Relaxed point defects in TaTi4O12Cu3 (P63/mcm)

Each is one defect in a periodic cell, named by the atoms that it adds and removes. Nearby atoms may have rearranged, and its site needn't be the most stable one. Unless it was free, the lattice is the bulk crystal's, which may come from another functional.

One interstitial Ti atom (Cu18O72Ta6Ti25, charge +3, atomic moments summing to 0.9 μB), loosely relaxed in r2SCAN:
121
Lattice="7.6275 4.4037 0 0 8.8074 0 0 0 20.2438" pbc="T T T"
O 4.251 7.348 1.142
O 6.762 8.796 1.143
O 4.291 10.188 1.111
O 1.696 2.972 1.16
O 4.205 4.422 1.158
O 1.704 5.855 1.171
O 6.868 5.719 1.268
O 1.511 8.796 1.257
O 6.883 11.898 1.26
Ti 2.65 1.535 2.167
Ti 4.97 2.873 2.175
Ti 5.019 5.919 2.194
Ti 2.624 7.34 2.183
Ti 7.61 7.417 2.202
Ti 7.579 10.202 2.175
Ti 0.003 8.804 2.709
O 0.879 1.57 3.31
O 3.478 2.78 3.333
O 0.621 4.414 3.275
O 5.825 4.43 3.306
O 3.494 6.067 3.274
O 6.045 7.141 3.259
O 0.903 7.242 3.302
O 3.136 8.8 3.261
O 6.061 10.488 3.262
Cu 0.87 1.462 5.146
Cu 3.387 2.976 5.135
Cu 0.798 4.404 5.106
Cu 5.884 4.397 5.142
Cu 3.431 5.876 5.106
Cu 5.963 7.29 5.098
Cu 0.835 7.37 5.144
Cu 3.309 8.808 5.098
Cu 5.972 10.345 5.099
O 0.962 1.664 6.93
O 3.499 2.748 6.925
O 0.609 4.403 6.907
O 5.7 4.402 6.931
O 3.509 6.074 6.906
O 0.96 7.142 6.924
O 6.051 7.133 6.903
O 3.147 8.811 6.904
O 6.048 10.485 6.905
Ti 5.085 5.878 7.98
Ti 2.55 7.34 7.974
Ti 7.623 7.343 7.978
Ti 2.55 10.274 7.983
Ti 7.622 10.27 7.976
Ti 5.084 11.736 7.986
O 1.709 2.965 9.026
O 4.205 4.406 9.031
O 1.713 5.839 9.018
O 6.796 5.843 9.027
O 4.254 7.37 9.023
O 1.666 8.805 9.031
O 6.745 8.807 9.026
O 4.256 10.241 9.024
O 6.796 11.769 9.03
Ta 2.542 4.404 10.142
Ta 0.002 8.807 10.144
Ta 5.087 8.804 10.153
O 0.832 1.431 11.27
O 3.375 2.966 11.269
O 0.884 4.4 11.263
O 5.974 4.4 11.268
O 3.376 5.837 11.266
O 0.831 7.371 11.269
O 5.917 7.368 11.268
O 3.43 8.805 11.263
O 5.916 10.24 11.266
Ti 2.544 1.468 12.318
Ti 0.002 2.932 12.319
Ti 0.002 5.871 12.315
Ti 5.087 5.869 12.319
Ti 2.543 7.337 12.314
Ti 5.085 11.742 12.319
O 1.588 2.742 13.369
O 4.465 4.4 13.37
O 1.59 6.056 13.362
O 6.67 6.065 13.382
O 4.13 7.145 13.366
O 1.929 8.804 13.375
O 7.006 8.804 13.365
O 4.13 10.464 13.37
O 6.669 11.541 13.379
Cu 1.716 5.826 15.149
Cu 6.726 8.804 15.149
Cu 1.71 2.969 15.159
Cu 4.207 4.403 15.159
Cu 6.803 5.831 15.178
Cu 4.268 7.388 15.151
Cu 1.675 8.805 15.169
Cu 4.268 10.221 15.159
Cu 6.794 11.768 15.175
O 1.597 2.764 16.98
O 4.438 4.4 16.98
O 1.6 6.031 16.97
O 6.686 6.032 17.003
O 4.155 7.176 16.975
O 1.9 8.806 16.993
O 6.962 8.797 16.973
O 4.148 10.429 16.984
O 6.678 11.568 16.999
Ti 2.554 1.484 17.969
Ti 0 2.949 17.98
Ti 5.062 2.93 17.976
Ti 0.005 5.845 17.96
Ti 5.071 5.875 17.98
Ti 2.559 7.316 17.956
O 0.845 1.439 19.115
O 3.366 2.977 19.115
O 0.888 4.403 19.109
O 5.954 4.393 19.12
O 3.369 5.832 19.104
O 5.93 7.347 19.131
O 0.84 7.356 19.097
O 3.423 8.792 19.125
O 5.927 10.233 19.122
Ta 0.005 8.795 20.013
Ta 5.074 8.81 20.11
Ta 2.53 4.417 20.219

One interstitial Ta atom (Cu18O72Ta7Ti24, charge +5), loosely relaxed in r2SCAN:
121
Lattice="7.6275 4.4037 0 0 8.8074 0 0 0 20.2438" pbc="T T T"
O 4.163 4.388 1.191
O 6.828 5.845 1.191
O 1.73 5.907 1.157
O 4.243 7.421 1.184
O 6.769 8.768 1.163
O 6.732 11.788 1.167
O 1.746 2.941 1.266
O 1.664 8.88 1.262
O 4.198 10.245 1.264
Ti 2.538 1.484 2.139
Ti 5.07 5.883 2.066
Ti 7.616 10.283 2.11
Ti 2.496 7.325 2.242
Ti 7.609 7.392 2.255
Ti 5.122 11.747 2.254
O 0.62 4.449 3.237
O 5.635 4.427 3.245
O 3.532 6.137 3.239
O 0.925 7.151 3.236
O 6.06 10.464 3.244
O 6.059 7.102 3.25
O 3.029 8.887 3.64
O 1.07 1.751 3.668
O 3.499 2.615 3.687
Cu 5.522 4.325 5.023
Cu 0.677 4.482 5.031
Cu 3.536 6.24 5.019
Cu 6.193 7.032 5.028
Cu 0.874 7.127 5.029
Cu 6.098 10.368 5.04
Ta 2.538 1.475 5.051
Cu 4.438 8.543 5.102
Cu 0.097 0.648 5.172
Cu 3.069 4.002 5.294
O 1.099 1.742 6.509
O 3.528 2.548 6.524
O 3.026 8.858 6.508
O 0.636 4.418 6.834
O 5.649 4.385 6.815
O 3.539 6.088 6.81
O 0.939 7.12 6.831
O 6.084 7.065 6.816
O 6.079 10.437 6.842
Ti 0.002 2.964 7.836
Ti 2.517 7.306 7.814
Ti 5.143 11.714 7.848
Ti 0.009 5.855 7.988
Ti 5.091 5.858 8.016
Ti 2.555 10.253 8.018
O 1.749 2.917 8.864
O 4.185 4.369 8.901
O 6.833 5.812 8.899
O 1.748 5.874 8.927
O 4.262 7.386 8.894
O 6.785 8.749 8.932
O 1.677 8.826 8.864
O 4.232 10.219 8.87
O 6.764 11.755 8.934
Ta 2.563 4.414 10.152
Ta 7.61 4.413 10.158
Ta 5.082 8.772 10.154
O 0.837 1.416 11.203
O 3.374 2.968 11.206
O 0.901 4.385 11.186
O 5.988 4.403 11.203
O 3.383 5.809 11.208
O 0.836 7.375 11.198
O 5.905 7.367 11.211
O 3.441 8.796 11.198
O 5.913 10.222 11.193
Ti 0.008 2.938 12.318
Ti 0.001 5.87 12.31
Ti 2.531 7.338 12.322
Ti 2.546 10.276 12.322
Ti 5.086 11.725 12.314
Ti 5.088 5.867 12.361
O 1.589 2.74 13.343
O 4.466 4.386 13.348
O 1.585 6.057 13.342
O 6.683 6.057 13.347
O 4.125 7.145 13.348
O 1.922 8.801 13.345
O 7.014 8.801 13.341
O 4.134 10.456 13.343
O 6.672 11.537 13.34
Cu 1.677 2.917 15.171
Cu 4.268 4.391 15.17
Cu 1.669 5.895 15.177
Cu 6.783 5.894 15.175
Cu 4.205 7.331 15.171
Cu 1.727 8.812 15.17
Cu 6.819 8.82 15.17
Cu 4.226 10.296 15.174
Cu 6.763 11.709 15.171
O 1.579 2.757 17.002
O 4.458 4.405 16.997
O 1.573 6.075 17.011
O 6.672 6.076 17.002
O 4.111 7.163 16.999
O 1.912 8.817 17
O 7.006 8.822 17.004
O 4.125 10.475 17.004
O 6.663 11.554 17.007
Ti 2.536 1.481 18.025
Ti 5.079 2.935 18.031
Ti 5.076 5.886 17.989
Ti 2.519 7.352 18.031
Ti 7.626 7.36 18.028
Ti 7.618 10.288 18.047
O 0.829 1.44 19.148
O 3.361 2.984 19.143
O 5.977 4.428 19.148
O 3.372 5.825 19.141
O 5.887 7.397 19.134
O 0.882 4.401 19.167
O 0.827 7.397 19.158
O 3.423 8.822 19.152
O 5.903 10.253 19.162
Ta 2.553 4.424 20.193
Ta 7.597 4.441 20.192
Ta 5.065 8.798 20.194

One interstitial Ta atom (Cu18O72Ta7Ti24, charge +4, atomic moments summing to 0.8 μB), loosely relaxed in r2SCAN:
121
Lattice="7.6275 4.4037 0 0 8.8074 0 0 0 20.2438" pbc="T T T"
O 1.704 5.911 1.14
O 6.734 8.798 1.142
O 6.717 11.827 1.148
O 1.721 2.963 1.233
O 4.146 4.414 1.187
O 6.815 5.863 1.178
O 4.231 7.437 1.176
O 1.637 8.88 1.209
O 4.183 10.254 1.233
Ti 2.506 1.48 2.082
Ti 5.066 5.901 2.067
Ti 7.562 10.344 2.078
Ti 2.468 7.335 2.25
Ti 5.031 2.957 2.337
Ti 7.602 7.449 2.257
O 0.599 4.491 3.214
O 3.512 6.151 3.229
O 0.885 7.176 3.224
O 6.05 10.485 3.248
O 5.624 4.451 3.27
O 6.054 7.119 3.253
O 1.093 1.829 3.647
O 3.538 2.59 3.606
O 2.934 8.901 3.57
Cu 4.354 8.477 4.85
Cu 0.119 0.694 5.016
Ta 2.599 1.562 5.013
Cu 0.692 4.478 5.009
Cu 3.521 6.065 5.01
Cu 0.81 7.135 5.024
Cu 6.183 7.073 5.049
Cu 6.069 10.227 5.049
Cu 5.525 4.32 5.062
O 1.136 1.753 6.487
O 3.586 2.556 6.496
Cu 2.692 4.253 6.504
O 3.031 8.849 6.511
O 0.718 4.408 6.838
O 3.538 6.022 6.826
O 6.101 7.042 6.847
O 0.957 7.099 6.828
O 5.682 4.371 6.857
O 6.128 10.399 6.86
Ti 2.562 7.369 7.758
Ti 0.004 2.935 7.85
Ti 5.2 11.664 7.85
Ti 5.14 5.83 8.039
Ti 0.056 5.865 8.008
Ti 2.572 10.228 7.993
O 1.789 2.908 8.854
O 4.206 4.345 8.92
O 1.789 5.831 8.932
O 6.884 5.795 8.918
O 4.29 7.374 8.888
O 6.814 8.726 8.936
O 1.713 8.81 8.882
O 4.255 10.189 8.864
O 6.81 11.744 8.959
Ta 2.585 4.419 10.141
Ta 5.109 8.747 10.137
Ta 0.026 8.786 10.168
O 0.872 1.399 11.205
O 3.403 2.937 11.206
O 0.922 4.358 11.191
O 6.021 4.382 11.203
O 3.415 5.792 11.214
O 0.871 7.347 11.201
O 5.933 7.341 11.205
O 3.47 8.771 11.197
O 5.943 10.2 11.185
Ti 0.041 2.915 12.311
Ti 0.024 5.843 12.311
Ti 2.563 7.319 12.328
Ti 2.583 10.26 12.307
Ti 5.105 11.699 12.292
Ti 5.12 5.845 12.355
O 1.62 2.717 13.337
O 4.494 4.361 13.334
O 1.613 6.03 13.338
O 6.714 6.031 13.341
O 4.159 7.125 13.346
O 1.95 8.781 13.336
O 7.034 8.774 13.336
O 4.165 10.432 13.337
O 6.697 11.515 13.327
Cu 1.679 2.902 15.16
Cu 4.283 4.384 15.15
Cu 1.676 5.895 15.172
Cu 6.791 5.897 15.17
Cu 4.209 7.335 15.166
Cu 1.739 8.818 15.154
Cu 6.826 8.809 15.16
Cu 4.225 10.295 15.17
Cu 6.754 11.701 15.154
O 1.555 2.772 16.989
O 4.437 4.423 16.977
O 1.554 6.093 16.998
O 6.65 6.096 16.99
O 4.086 7.183 16.988
O 1.893 8.838 16.984
O 6.99 8.834 16.991
O 4.097 10.493 16.994
O 6.636 11.569 16.987
Ti 2.502 1.502 18.029
Ti 5.046 2.948 18.024
Ti 5.052 5.906 17.972
Ti 2.488 7.379 18.029
Ti 7.61 7.37 18.039
Ti 7.592 10.305 18.026
O 0.806 1.46 19.128
O 3.341 3.003 19.128
O 5.945 4.446 19.126
O 3.35 5.85 19.127
O 0.8 7.414 19.134
O 5.868 7.413 19.119
O 3.398 8.837 19.136
O 5.88 10.271 19.142
O 0.864 4.418 19.151
Ta 7.549 4.44 20.203
Ta 2.534 4.457 20.199
Ta 5.046 8.817 20.194

O in place of one Cu atom (Cu17O73Ta6Ti24, charge +1, atomic moments summing to 2 μB), loosely relaxed in r2SCAN:
120
Lattice="7.6275 4.4037 0 0 8.8074 0 0 0 20.2438" pbc="T T T"
O 1.63 2.957 1.114
O 4.109 4.398 1.143
O 1.63 5.838 1.116
O 6.706 5.831 1.132
O 1.583 8.802 1.114
O 6.655 8.801 1.127
O 6.705 11.771 1.13
O 4.167 7.399 1.181
O 4.17 10.205 1.184
Ti 2.441 1.523 2.135
Ti 2.43 7.276 2.126
Ti 4.999 2.933 2.214
Ti 4.993 5.871 2.216
Ti 7.524 7.341 2.18
Ti 7.523 10.255 2.182
O 0.881 1.694 3.22
O 0.531 4.397 3.237
O 0.878 7.105 3.221
O 3.409 2.718 3.265
O 5.606 4.399 3.264
O 3.408 6.084 3.264
O 5.981 7.115 3.276
O 5.984 10.492 3.276
O 2.868 8.802 3.402
O 2.273 8.799 4.704
Cu 0.998 1.545 5.043
Cu 0.827 4.399 5.042
Cu 0.993 7.262 5.042
Cu 3.409 2.983 5.081
Cu 5.777 4.404 5.081
Cu 3.422 5.836 5.082
Cu 6.115 7.105 5.088
Cu 6.121 10.504 5.089
O 1.076 1.681 6.862
O 3.605 2.757 6.88
O 0.697 4.409 6.86
O 5.792 4.409 6.895
O 3.607 6.062 6.881
O 1.075 7.137 6.862
O 6.161 7.122 6.885
O 6.163 10.504 6.886
O 3.287 8.811 6.979
Ti 0.113 2.94 7.95
Ti 2.668 7.388 7.91
Ti 2.669 10.233 7.909
Ti 0.112 5.88 7.954
Ti 5.17 5.876 7.956
Ti 5.168 11.75 7.953
O 1.793 2.987 9
O 4.293 4.41 9.016
O 1.795 5.831 8.998
O 6.899 5.843 8.996
O 4.365 7.364 9.007
O 1.73 8.813 9.013
O 6.836 8.813 8.99
O 4.366 10.26 9.002
O 6.897 11.781 8.999
Ta 2.614 4.408 10.121
Ta 0.096 8.813 10.132
Ta 5.18 8.813 10.14
O 3.519 8.812 11.242
O 0.912 1.443 11.259
O 3.457 2.97 11.254
O 0.97 4.408 11.263
O 6.051 4.409 11.252
O 3.458 5.847 11.252
O 0.912 7.375 11.261
O 6.005 7.382 11.254
O 6.006 10.244 11.251
Ti 0.087 2.939 12.33
Ti 0.088 5.879 12.33
Ti 5.167 5.876 12.312
Ti 2.631 7.339 12.313
Ti 2.632 10.288 12.314
Ti 5.169 11.751 12.31
O 1.666 2.74 13.38
O 4.546 4.408 13.356
O 1.668 6.075 13.379
O 6.746 6.074 13.376
O 4.207 7.144 13.372
O 2.011 8.812 13.351
O 7.091 8.812 13.376
O 4.209 10.477 13.37
O 6.745 11.549 13.376
Cu 1.754 8.807 15.148
Cu 1.679 2.906 15.193
Cu 4.279 4.405 15.153
Cu 1.682 5.9 15.192
Cu 6.759 5.914 15.189
Cu 4.22 7.309 15.186
Cu 6.825 8.809 15.177
Cu 4.225 10.302 15.183
Cu 6.757 11.699 15.189
O 1.519 2.746 17.006
O 4.393 4.398 16.98
O 1.519 6.048 17.006
O 6.607 6.057 17.003
O 4.06 7.147 17
O 1.852 8.801 16.976
O 6.938 8.802 17.003
O 4.06 10.455 16.998
O 6.607 11.545 17.002
Ti 2.468 1.456 18.02
Ti 5.023 2.935 18.014
Ti 5.024 5.863 18.017
Ti 2.468 7.339 18.021
Ti 7.564 7.338 18.04
Ti 7.565 10.268 18.04
O 0.757 1.425 19.112
O 3.303 2.963 19.114
O 0.817 4.397 19.128
O 5.895 4.397 19.114
O 3.304 5.833 19.117
O 0.756 7.371 19.11
O 5.832 7.371 19.123
O 3.353 8.8 19.124
O 5.833 10.234 19.126
Ta 2.5 4.397 20.187
Ta 7.544 4.398 20.227
Ta 5.006 8.804 20.198

O in place of one Cu atom (Cu17O73Ta6Ti24, charge -1), loosely relaxed in r2SCAN:
120
Lattice="7.6275 4.4037 0 0 8.8074 0 0 0 20.2438" pbc="T T T"
Ta 2.549 4.388 0.014
Ta 0.012 8.789 0.008
Ta 5.108 8.79 0.01
O 1.717 2.965 1.097
O 4.209 4.39 1.1
O 1.719 5.806 1.102
O 6.816 5.819 1.108
O 4.281 7.343 1.093
O 1.649 8.793 1.084
O 6.754 8.793 1.111
O 4.284 10.238 1.1
O 6.813 11.764 1.104
Ti 0.042 2.914 2.19
Ti 0.034 5.868 2.19
Ti 5.098 5.863 2.189
Ti 2.577 7.352 2.215
Ti 2.572 10.219 2.215
Ti 5.087 11.723 2.191
O 3.198 8.788 3.119
O 0.986 1.655 3.236
O 3.521 2.737 3.236
O 0.641 4.39 3.234
O 5.729 4.389 3.216
O 3.526 6.041 3.239
O 0.986 7.123 3.236
O 6.07 7.123 3.214
O 6.069 10.464 3.216
Cu 5.883 4.399 5.036
Cu 6.056 7.208 5.027
Cu 6.059 10.404 5.03
Cu 1.033 1.382 5.072
Cu 3.38 2.93 5.056
Cu 0.837 4.406 5.055
Cu 3.399 5.891 5.063
Cu 1.034 7.422 5.07
O 2.634 8.81 5.469
O 0.951 1.685 6.912
O 3.461 2.737 6.884
O 0.609 4.416 6.877
O 5.677 4.416 6.861
O 3.464 6.095 6.889
O 0.95 7.146 6.918
O 6.023 7.147 6.856
O 2.987 8.818 6.861
O 6.028 10.492 6.857
Ti 5.054 2.935 7.884
Ti 5.06 5.888 7.892
Ti 7.604 7.345 7.894
Ti 7.606 10.289 7.905
Ti 2.489 1.52 8.006
Ti 2.492 7.307 8.003
O 1.67 2.992 9.027
O 4.163 4.415 8.995
O 1.672 5.835 9.027
O 6.769 5.841 9
O 4.238 7.401 8.987
O 6.71 8.819 9
O 4.236 10.234 8.98
O 6.767 11.794 9.002
O 1.643 8.821 9.059
Ta 2.549 4.413 10.145
Ta 7.578 4.411 10.116
Ta 5.094 8.815 10.122
O 0.81 1.444 11.266
O 3.356 2.973 11.261
O 0.869 4.409 11.262
O 5.943 4.412 11.263
O 3.357 5.848 11.257
O 0.806 7.381 11.268
O 5.893 7.382 11.261
O 3.41 8.814 11.258
O 5.895 10.252 11.257
Ti 2.525 1.466 12.318
Ti 5.075 2.938 12.344
Ti 5.074 5.881 12.346
Ti 7.625 7.346 12.324
Ti 2.524 7.355 12.32
Ti 7.623 10.281 12.325
O 1.572 2.749 13.368
O 4.439 4.41 13.375
O 1.572 6.069 13.366
O 6.655 6.07 13.371
O 4.107 7.156 13.372
O 1.906 8.814 13.372
O 6.99 8.814 13.365
O 4.109 10.471 13.37
O 6.655 11.558 13.373
Cu 1.68 2.911 15.181
Cu 4.25 4.401 15.19
Cu 1.684 5.885 15.176
Cu 6.761 5.887 15.181
Cu 4.212 7.32 15.186
Cu 1.728 8.807 15.188
Cu 6.803 8.805 15.178
Cu 4.215 10.284 15.181
Cu 6.757 11.718 15.186
O 1.592 2.72 16.987
O 4.472 4.387 16.994
O 6.672 6.049 16.989
O 1.592 6.053 16.986
O 4.131 7.128 16.993
O 1.936 8.792 16.994
O 7.018 8.791 16.983
O 4.133 10.453 16.991
O 6.672 11.531 16.991
Ti 0.011 2.921 18.04
Ti 0.012 5.855 18.04
Ti 5.093 5.856 18.049
Ti 5.092 11.729 18.048
Ti 2.552 7.326 18.051
Ti 2.553 10.262 18.053
O 0.833 1.422 19.091
O 3.381 2.947 19.097
O 0.892 4.387 19.092
O 5.968 4.389 19.101
O 3.38 5.827 19.096
O 0.833 7.354 19.092
O 5.927 7.359 19.096
O 3.436 8.792 19.109
O 5.927 10.223 19.096

O in place of one Cu atom (Cu17O73Ta6Ti24, charge -3), loosely relaxed in r2SCAN:
120
Lattice="7.6275 4.4037 0 0 8.8074 0 0 0 20.2438" pbc="T T T"
Ta 2.566 4.404 0.037
Ta 0.034 8.807 0.024
Ta 5.1 8.809 0.032
O 1.739 2.981 1.061
O 4.228 4.406 1.057
O 1.742 5.826 1.064
O 6.837 5.826 1.11
O 4.289 7.381 1.102
O 1.667 8.809 1.11
O 6.755 8.808 1.083
O 4.289 10.237 1.107
O 6.835 11.788 1.107
Ti 0.047 2.941 2.176
Ti 0.044 5.869 2.175
Ti 5.107 5.873 2.204
Ti 5.106 11.743 2.206
Ti 2.591 7.374 2.254
Ti 2.589 10.241 2.253
O 1.036 1.769 3.219
O 3.533 2.771 3.235
O 0.658 4.404 3.217
O 5.647 4.405 3.214
O 3.536 6.04 3.235
O 1.036 7.039 3.215
O 6.082 7.146 3.224
O 3.166 8.808 3.226
O 6.083 10.473 3.226
Cu 0.863 1.676 5.06
Cu 3.387 3.059 5.061
Cu 0.897 4.399 5.06
Cu 5.889 4.427 5.06
Cu 3.406 5.756 5.06
Cu 0.903 7.099 5.06
Cu 6.088 7.209 5.06
O 0.118 8.783 5.063
Cu 6.1 10.404 5.06
O 1.037 1.769 6.901
O 3.533 2.77 6.886
O 0.658 4.403 6.904
O 5.647 4.404 6.907
O 3.537 6.039 6.886
O 1.037 7.037 6.905
O 6.083 7.144 6.898
O 3.165 8.807 6.896
O 6.084 10.474 6.894
Ti 0.048 2.941 7.944
Ti 0.045 5.867 7.945
Ti 5.107 5.871 7.918
Ti 2.592 7.372 7.866
Ti 2.589 10.241 7.867
Ti 5.105 11.744 7.915
O 6.837 5.825 9.01
O 4.289 7.38 9.019
O 1.668 8.808 9.01
O 6.754 8.807 9.038
O 4.29 10.236 9.014
O 6.835 11.787 9.014
O 1.74 2.98 9.061
O 4.228 4.405 9.065
O 1.743 5.825 9.057
Ta 2.566 4.404 10.084
Ta 0.035 8.805 10.098
Ta 5.099 8.808 10.092
O 0.852 1.437 11.27
O 3.399 2.957 11.289
O 0.898 4.403 11.29
O 5.994 4.403 11.269
O 3.399 5.849 11.287
O 0.853 7.369 11.272
O 5.938 7.367 11.269
O 3.441 8.807 11.265
O 5.939 10.248 11.268
Ti 0.017 2.937 12.314
Ti 0.016 5.87 12.315
Ti 5.105 5.872 12.314
Ti 2.564 7.337 12.318
Ti 2.564 10.277 12.318
Ti 5.105 11.742 12.316
O 1.602 2.737 13.375
O 4.492 4.403 13.376
O 1.603 6.067 13.376
O 6.689 6.066 13.376
O 4.15 7.148 13.376
O 1.947 8.806 13.376
O 7.025 8.806 13.376
O 4.151 10.463 13.377
O 6.689 11.547 13.376
Cu 1.684 2.899 15.182
Cu 4.307 4.406 15.182
Cu 1.69 5.906 15.183
Cu 6.788 5.896 15.183
Cu 4.245 7.333 15.183
Cu 1.757 8.809 15.183
Cu 6.826 8.809 15.183
Cu 4.253 10.275 15.183
Cu 6.785 11.717 15.183
O 1.602 2.738 16.989
O 4.491 4.403 16.989
O 1.602 6.069 16.99
O 6.689 6.067 16.99
O 4.15 7.149 16.989
O 1.947 8.807 16.989
O 7.024 8.807 16.989
O 4.151 10.464 16.989
O 6.689 11.548 16.989
Ti 2.563 7.337 18.047
Ti 2.563 10.278 18.048
Ti 5.105 11.743 18.049
Ti 0.017 2.938 18.051
Ti 0.016 5.87 18.051
Ti 5.104 5.873 18.051
O 0.852 1.438 19.096
O 3.399 2.958 19.077
O 0.897 4.404 19.076
O 5.994 4.404 19.096
O 3.399 5.85 19.079
O 0.852 7.371 19.094
O 5.937 7.368 19.096
O 3.442 8.808 19.101
O 5.938 10.248 19.098

O in place of one Cu atom (Cu17O73Ta6Ti24, charge -2, atomic moments summing to 1 μB), loosely relaxed in r2SCAN:
120
Lattice="7.6275 4.4037 0 0 8.8074 0 0 0 20.2438" pbc="T T T"
Ta 2.562 4.404 0.029
Ta 0.036 8.807 0.013
Ta 5.096 8.808 0.015
O 1.733 2.981 1.08
O 4.223 4.405 1.074
O 1.735 5.826 1.083
O 6.832 5.829 1.118
O 4.285 7.38 1.114
O 1.666 8.81 1.116
O 6.763 8.809 1.093
O 4.287 10.236 1.12
O 6.831 11.786 1.115
Ti 0.034 2.942 2.172
Ti 0.033 5.868 2.17
Ti 5.107 5.87 2.202
Ti 2.595 10.237 2.249
Ti 5.106 11.745 2.205
Ti 2.599 7.38 2.251
O 1.032 1.769 3.22
O 3.535 2.761 3.244
O 0.643 4.403 3.23
O 5.652 4.405 3.22
O 3.537 6.05 3.244
O 1.033 7.039 3.218
O 6.083 7.141 3.232
O 3.152 8.809 3.239
O 6.085 10.477 3.234
Cu 0.897 1.688 5.06
Cu 3.425 3.039 5.061
Cu 0.88 4.396 5.06
Cu 5.951 4.419 5.061
Cu 3.435 5.774 5.061
Cu 0.932 7.096 5.061
Cu 6.063 7.242 5.06
O 0.203 8.785 5.061
Cu 6.071 10.374 5.06
O 1.033 1.768 6.9
O 3.536 2.76 6.877
O 0.643 4.403 6.891
O 5.653 4.405 6.902
O 3.537 6.049 6.877
O 1.034 7.038 6.903
O 6.083 7.14 6.889
O 3.152 8.808 6.882
O 6.086 10.477 6.887
Ti 0.034 2.942 7.949
Ti 5.107 5.869 7.919
Ti 2.599 7.379 7.87
Ti 2.595 10.237 7.872
Ti 5.106 11.744 7.917
Ti 0.033 5.867 7.951
O 1.733 2.981 9.041
O 4.223 4.405 9.047
O 1.735 5.825 9.038
O 6.833 5.828 9.003
O 4.285 7.379 9.008
O 1.666 8.809 9.005
O 6.763 8.809 9.028
O 4.287 10.235 9.002
O 6.832 11.785 9.007
Ta 2.562 4.404 10.092
Ta 0.037 8.806 10.109
Ta 5.096 8.807 10.107
O 0.85 1.436 11.265
O 3.395 2.958 11.279
O 0.899 4.403 11.28
O 5.991 4.403 11.261
O 3.396 5.848 11.277
O 0.85 7.371 11.267
O 5.934 7.37 11.262
O 3.446 8.807 11.256
O 5.935 10.244 11.259
Ti 0.016 2.938 12.316
Ti 0.016 5.868 12.317
Ti 5.102 5.87 12.313
Ti 2.564 7.334 12.321
Ti 2.564 10.28 12.321
Ti 5.102 11.744 12.314
O 1.601 2.738 13.373
O 4.49 4.403 13.373
O 1.602 6.066 13.373
O 6.687 6.067 13.372
O 4.149 7.148 13.373
O 1.948 8.806 13.373
O 7.023 8.807 13.374
O 4.15 10.463 13.373
O 6.686 11.545 13.372
Cu 1.688 2.903 15.182
Cu 4.303 4.406 15.183
Cu 1.693 5.902 15.183
Cu 6.784 5.895 15.183
Cu 4.252 7.336 15.183
Cu 1.756 8.809 15.182
Cu 6.819 8.81 15.182
Cu 4.258 10.274 15.183
Cu 6.78 11.717 15.182
O 1.601 2.739 16.992
O 4.49 4.403 16.992
O 1.601 6.067 16.992
O 6.687 6.067 16.993
O 4.149 7.149 16.992
O 1.948 8.807 16.993
O 7.023 8.807 16.991
O 4.15 10.464 16.992
O 6.686 11.546 16.993
Ti 0.016 2.939 18.049
Ti 0.016 5.869 18.049
Ti 2.564 7.335 18.044
Ti 2.563 10.281 18.044
Ti 5.102 5.87 18.052
Ti 5.101 11.744 18.052
O 0.85 1.436 19.101
O 3.395 2.959 19.087
O 0.898 4.404 19.085
O 5.991 4.404 19.104
O 3.396 5.849 19.089
O 0.85 7.372 19.098
O 5.934 7.371 19.104
O 3.446 8.808 19.109
O 5.935 10.245 19.106
